Relaxed structures: Fm-3m Pt(111) on P63/mmc Ti(0001)

13 cells of Pt(111) on 12 of Ti(0001), with [3-41] along [1-100]; the film is strained by +1.2% and +1.2% in the plane and −1.4% along its normal. The learned potential PET-MAD placed the film on the substrate, for up to three pairs of terminations. DFT then relaxed up to 6 Å on each side of the interface, with the rest of the substrate held and the rest of the film rigid, and the same atoms of each slab alone.

The interface (Pt78Ti60), relaxed in r2SCAN+rVV10:
138
Lattice="0 10.1498 0 -8.79 -5.0749 0 0 0 35.84" pbc="T T F"
Ti -7.334 -4.228 6.658
Ti -5.869 -1.69 6.658
Ti -2.939 -1.69 6.658
Ti -7.334 0.847 6.658
Ti -4.404 0.847 6.658
Ti -1.474 0.847 6.658
Ti -5.869 3.385 6.658
Ti -2.939 3.385 6.658
Ti -0.009 3.385 6.658
Ti -4.404 5.922 6.658
Ti -1.474 5.922 6.658
Ti -0.009 8.46 6.658
Ti -7.325 -0.847 8.829
Ti -4.395 -0.847 8.829
Ti -5.86 1.69 8.829
Ti -2.93 1.69 8.829
Ti 0 1.691 8.829
Ti -7.325 4.228 8.829
Ti -4.395 4.228 8.829
Ti -1.465 4.228 8.829
Ti -5.86 6.765 8.829
Ti -2.93 6.765 8.829
Ti 0 6.765 8.829
Ti -1.465 9.303 8.829
Ti -7.325 -4.229 11.188
Ti -5.86 -1.692 11.188
Ti -2.93 -1.692 11.188
Ti -7.325 0.846 11.188
Ti -4.395 0.846 11.188
Ti -1.465 0.846 11.188
Ti -5.86 3.383 11.188
Ti -2.93 3.383 11.188
Ti 0 3.383 11.188
Ti -4.395 5.921 11.188
Ti -1.465 5.921 11.188
Ti 0 8.458 11.188
Ti -8.779 -3.373 13.482
Ti -5.827 -3.361 13.525
Ti -4.393 -0.85 13.5
Ti -5.863 1.688 13.483
Ti -2.93 1.698 13.504
Ti -7.36 4.232 13.53
Ti -4.372 4.191 13.528
Ti -2.924 6.758 13.481
Ti -1.448 9.297 13.501
Ti -7.279 -0.86 13.551
Ti -1.49 4.194 13.555
Ti -0.003 6.81 13.554
Ti -7.259 -4.106 15.732
Ti -8.738 -1.669 15.738
Ti -4.442 0.802 15.732
Ti -7.363 0.868 15.735
Ti -1.464 0.904 15.728
Ti -5.989 3.369 15.726
Ti -4.311 5.804 15.731
Ti -1.463 5.868 15.732
Ti -2.861 8.436 15.727
Ti -5.734 -1.69 15.891
Ti -2.978 3.275 15.91
Ti -0.055 8.554 15.915
Pt -7.208 -2.265 17.848
Pt -8.787 0.005 17.819
Pt -6.011 0.305 17.825
Pt -1.099 2.507 17.828
Pt -1.664 7.308 17.831
Pt -3.911 -1.274 17.922
Pt -1.326 -0.228 17.923
Pt -3.529 1.491 17.928
Pt -7.575 2.498 17.852
Pt -5.09 3.63 17.941
Pt -2.754 4.859 17.856
Pt -4.976 6.458 17.949
Pt -7.491 5.144 17.95
Pt -8.401 -1.563 20.223
Pt -5.646 -0.879 20.245
Pt -2.917 0.001 20.224
Pt -0.254 0.816 20.211
Pt -7.609 1.106 20.22
Pt -4.952 1.898 20.212
Pt -2.313 2.811 20.244
Pt -1.529 5.543 20.22
Pt -3.553 7.438 20.212
Pt -0.785 8.234 20.242
Pt -6.396 -3.549 20.273
Pt -6.892 3.835 20.275
Pt -4.253 4.785 20.273
Pt -7.922 -3.132 22.494
Pt -5.176 -2.38 22.486
Pt -7.218 -0.436 22.486
Pt -4.506 0.354 22.476
Pt -1.82 1.167 22.47
Pt -6.522 2.294 22.495
Pt -3.853 3.114 22.485
Pt -1.148 3.906 22.484
Pt -8.542 4.298 22.486
Pt -5.853 5.062 22.503
Pt -3.126 5.87 22.491
Pt -0.419 6.634 22.482
Pt -2.461 8.584 22.471
Pt -6.774 -1.976 24.698
Pt -4.07 -1.196 24.698
Pt -1.365 -0.415 24.698
Pt -6.098 0.756 24.698
Pt -3.393 1.537 24.698
Pt -0.689 2.318 24.698
Pt -8.127 2.708 24.698
Pt -5.422 3.489 24.698
Pt -2.717 4.269 24.698
Pt -0.013 5.05 24.698
Pt -7.45 5.441 24.698
Pt -4.746 6.221 24.698
Pt -2.041 7.002 24.698
Pt -6.326 -3.539 26.914
Pt -8.355 -1.587 26.914
Pt -5.65 -0.806 26.914
Pt -2.946 -0.026 26.914
Pt -0.241 0.755 26.914
Pt -7.679 1.145 26.914
Pt -4.974 1.926 26.914
Pt -2.269 2.707 26.914
Pt -7.003 3.878 26.914
Pt -4.298 4.659 26.914
Pt -1.593 5.44 26.914
Pt -3.622 7.391 26.914
Pt -0.917 8.172 26.914
Pt -7.909 -3.149 29.169
Pt -5.205 -2.369 29.169
Pt -7.233 -0.417 29.169
Pt -4.528 0.364 29.169
Pt -1.824 1.145 29.169
Pt -6.557 2.316 29.169
Pt -3.852 3.097 29.169
Pt -1.148 3.878 29.169
Pt -8.585 4.268 29.169
Pt -5.881 5.049 29.169
Pt -3.176 5.83 29.169
Pt -0.471 6.61 29.169
Pt -2.5 8.562 29.169

The strained slab of Fm-3m Pt(111) alone (Pt78), relaxed in r2SCAN+rVV10:
78
Lattice="0 10.1498 0 -8.79 -5.0749 0 0 0 25.6" pbc="T T F"
Pt -6.753 -1.962 7.248
Pt -4.048 -1.181 7.248
Pt -1.344 -0.4 7.248
Pt -8.781 -0.01 7.248
Pt -6.077 0.771 7.248
Pt -3.372 1.551 7.248
Pt -0.668 2.332 7.248
Pt -8.105 2.723 7.248
Pt -5.401 3.503 7.248
Pt -2.696 4.284 7.248
Pt -7.429 5.455 7.248
Pt -4.724 6.236 7.248
Pt -2.02 7.017 7.248
Pt -6.302 -3.519 9.501
Pt -8.33 -1.567 9.501
Pt -5.626 -0.786 9.501
Pt -2.921 -0.006 9.501
Pt -0.216 0.775 9.501
Pt -7.654 1.166 9.501
Pt -4.949 1.946 9.501
Pt -2.245 2.727 9.501
Pt -6.978 3.898 9.501
Pt -4.273 4.679 9.501
Pt -1.569 5.46 9.501
Pt -3.597 7.412 9.501
Pt -0.892 8.192 9.501
Pt -7.87 -3.128 11.706
Pt -5.165 -2.347 11.706
Pt -7.193 -0.395 11.706
Pt -4.489 0.386 11.706
Pt -1.784 1.166 11.706
Pt -6.517 2.337 11.706
Pt -3.813 3.118 11.706
Pt -1.108 3.899 11.706
Pt -8.546 4.289 11.706
Pt -5.841 5.07 11.706
Pt -3.136 5.851 11.706
Pt -0.432 6.632 11.706
Pt -2.46 8.584 11.706
Pt -6.739 -1.959 13.908
Pt -4.034 -1.179 13.908
Pt -1.33 -0.398 13.908
Pt -8.767 -0.007 13.908
Pt -6.063 0.773 13.908
Pt -3.358 1.554 13.908
Pt -0.653 2.335 13.908
Pt -8.091 2.725 13.908
Pt -5.386 3.506 13.908
Pt -2.682 4.287 13.908
Pt -7.415 5.458 13.908
Pt -4.71 6.239 13.908
Pt -2.006 7.019 13.908
Pt -6.291 -3.522 16.123
Pt -8.319 -1.57 16.123
Pt -5.615 -0.789 16.123
Pt -2.91 -0.008 16.123
Pt -0.206 0.772 16.123
Pt -7.643 1.163 16.123
Pt -4.939 1.943 16.123
Pt -2.234 2.724 16.123
Pt -6.967 3.895 16.123
Pt -4.263 4.676 16.123
Pt -1.558 5.457 16.123
Pt -3.586 7.409 16.123
Pt -0.882 8.19 16.123
Pt -7.874 -3.132 18.378
Pt -5.169 -2.351 18.378
Pt -7.198 -0.399 18.378
Pt -4.493 0.381 18.378
Pt -1.788 1.162 18.378
Pt -6.521 2.333 18.378
Pt -3.817 3.114 18.378
Pt -1.112 3.895 18.378
Pt -8.55 4.285 18.378
Pt -5.845 5.066 18.378
Pt -3.141 5.847 18.378
Pt -0.436 6.627 18.378
Pt -2.465 8.579 18.378
